Relaxed structures: F-43m CuI(110) on Pn-3m Cu2O(110)

1 cell of CuI(110) on 1 of Cu2O(110), with [1-10] along [001]; the film is strained by +0.2% and +0.2% in the plane and −0.1% along its normal. The learned potential PET-MAD placed the film on the substrate, for up to three pairs of terminations. DFT then relaxed up to 6 Å on each side of the interface, with the rest of the substrate held and the rest of the film rigid, and the same atoms of each slab alone.

The strained slab of F-43m CuI(110) alone (9 Cu and 9 I atoms), relaxed in r2SCAN+rVV10:
18
Lattice="4.2398 0 0 0 5.996 0 0 0 30.24" pbc="T T F"
I 2.913 1.677 6.561
Cu 0.765 2.352 7.841
Cu 3.333 0.344 8.669
I 1.114 4.72 8.79
Cu 0.973 3.042 10.696
I 3.109 1.58 10.937
I 0.994 4.484 12.97
Cu 3.114 5.983 12.97
I 3.114 1.486 15.085
Cu 0.994 2.985 15.085
I 0.994 4.484 17.2
Cu 3.114 5.983 17.2
I 3.117 1.548 19.259
Cu 0.998 3.03 19.412
I 1.005 4.654 21.39
Cu 3.133 0.274 21.513
Cu 0.971 2.329 22.472
I 3.094 1.593 23.679
